Relaxed structures: Fm-3m Yb(111) on Pm-3m YB6(111)

7 cells of Yb(111) on 3 of YB6(111), with [12-3] along [1-21]; the film is strained by +0.0% and +0.0% in the plane and +0.0% along its normal. The learned potential PET-MAD placed the film on the substrate, for up to three pairs of terminations. DFT then relaxed up to 6 Å on each side of the interface, with the rest of the substrate held and the rest of the film rigid, and the same atoms of each slab alone.

The interface (B90Y15Yb28), relaxed in r2SCAN+rVV10:
133
Lattice="0 10.0083 0 -8.6675 -5.0042 0 0 0 35.84" pbc="T T F"
B -5.773 -0.926 6.979
B -6.577 0.457 6.982
B -4.974 0.461 6.977
B -0.799 0.457 6.982
B -8.662 4.079 6.979
B -2.884 4.079 6.979
B -7.863 5.465 6.977
B -3.688 5.461 6.982
B -2.085 5.465 6.977
Y -2.898 -1.667 7.565
Y -5.788 3.337 7.565
Y -0.009 3.337 7.565
B -6.632 -3.829 7.706
B -5.775 -2.352 7.705
B -7.81 1.173 7.708
B -3.743 1.175 7.706
B -2.031 1.173 7.708
B -8.664 2.652 7.705
B -2.886 2.652 7.705
B -4.92 6.177 7.708
B -0.854 6.179 7.706
B -6.638 -2.839 9.16
B -2.89 0.673 9.162
B -7.806 2.163 9.163
B -3.749 2.165 9.16
B -2.028 2.163 9.163
B -5.779 5.677 9.162
B -0.001 5.677 9.162
B -4.917 7.167 9.163
B -0.86 7.169 9.16
Y -8.665 -5.003 9.659
Y -5.776 0.001 9.659
Y -2.887 5.005 9.659
B -7.789 -2.175 10.099
B -3.769 -2.176 10.1
B -2.891 -0.655 10.1
B -6.658 2.829 10.1
B -4.9 2.829 10.099
B -0.88 2.829 10.1
B -5.78 4.349 10.1
B -0.002 4.349 10.1
B -2.011 7.834 10.099
B -7.8 -1.168 11.508
B -3.756 -1.168 11.509
B -5.778 2.334 11.509
B 0.001 2.334 11.509
B -6.645 3.837 11.509
B -4.91 3.836 11.508
B -0.866 3.837 11.509
B -2.888 7.338 11.509
B -2.021 8.84 11.508
Y -5.778 -3.336 11.963
Y -2.889 1.668 11.963
Y 0 6.672 11.963
B -6.639 -0.476 12.444
B -7.826 4.495 12.443
B -2.874 5.988 12.445
B -4.888 -0.466 12.46
B -0.898 -0.507 12.479
B -5.769 1.03 12.48
B -0.042 1.003 12.46
B -3.739 4.469 12.46
B -2.003 4.481 12.477
B -7.809 -4.506 13.84
B -5.769 -0.995 13.843
B -3.748 5.491 13.85
B -6.661 0.493 13.889
B -4.89 0.523 13.917
B -0.893 0.497 13.922
B -8.652 3.98 13.879
B -2.872 3.972 13.916
B -2.011 5.521 13.883
Y -2.831 -1.579 14.585
Y -5.733 3.225 14.588
Y -0.111 3.35 14.593
B -5.773 -2.345 14.73
B -6.637 6.171 14.727
B -4.917 6.17 14.732
B -7.805 1.139 14.873
B -8.636 2.668 14.869
B -0.879 6.182 14.873
B -2.017 1.136 14.97
B -3.769 1.174 14.967
B -2.853 2.677 14.968
B -6.665 -2.822 16.153
B -5.791 5.657 16.162
B -4.899 7.171 16.165
B -7.749 2.149 16.322
B -0.039 5.634 16.326
B -0.877 7.224 16.314
B -2.927 0.648 16.449
B -3.745 2.207 16.436
Y -8.373 5.01 16.441
Y -3.062 5.239 16.448
Y -5.912 -0.272 16.454
B -1.984 2.14 16.453
B -7.845 -2.116 16.964
B -5.806 4.274 16.962
B -3.69 7.845 16.966
B -8.661 -0.712 17.327
B -6.6 2.854 17.315
B -2.065 7.858 17.303
B -3.07 -0.704 17.421
B -0.749 2.699 17.435
B -4.853 3.011 17.382
Yb -8.659 1.685 18.812
Yb -1.433 0.323 19.269
Yb -4.819 1.127 19.279
Yb -2.345 3.7 19.338
Yb -7.556 -1.985 19.46
Yb -6.034 4.452 19.459
Yb -3.69 7.573 19.47
Yb -7 0.294 22.22
Yb -8.271 3.814 22.221
Yb -2.007 5.964 22.257
Yb -3.312 -0.403 22.368
Yb -0.822 2.34 22.375
Yb -4.448 3.112 22.368
Yb -5.748 6.686 22.366
Yb -7.804 -4.033 25.27
Yb -5.327 -1.174 25.27
Yb -2.851 1.686 25.27
Yb -6.566 2.401 25.27
Yb -0.375 4.545 25.27
Yb -4.089 5.26 25.27
Yb -1.613 8.12 25.27
Yb -7.394 -1.882 28.428
Yb -1.203 0.263 28.428
Yb -4.918 0.978 28.428
Yb -8.633 1.693 28.428
Yb -2.442 3.837 28.428
Yb -6.156 4.552 28.428
Yb -3.68 7.411 28.428

The strained slab of Fm-3m Yb(111) alone (Yb28), relaxed in r2SCAN+rVV10:
28
Lattice="0 10.0083 0 -8.6675 -5.0042 0 0 0 23.04" pbc="T T F"
Yb -7.429 -1.876 7.281
Yb -1.238 0.269 7.281
Yb -4.953 0.984 7.281
Yb -2.477 3.843 7.281
Yb -6.191 4.558 7.281
Yb 0 6.703 7.281
Yb -3.715 7.418 7.281
Yb -5.772 -3.314 10.18
Yb -3.295 -0.455 10.18
Yb -7.01 0.26 10.18
Yb -0.819 2.405 10.18
Yb -4.534 3.12 10.18
Yb -8.248 3.835 10.18
Yb -2.057 5.979 10.18
Yb -7.826 -4.045 13.129
Yb -5.349 -1.185 13.129
Yb -2.873 1.674 13.129
Yb -6.588 2.389 13.129
Yb -0.397 4.534 13.129
Yb -4.111 5.249 13.129
Yb -1.635 8.108 13.129
Yb -7.416 -1.894 16.288
Yb -1.225 0.251 16.288
Yb -4.94 0.966 16.288
Yb -8.654 1.681 16.288
Yb -2.463 3.825 16.288
Yb -6.178 4.54 16.288
Yb -3.701 7.4 16.288
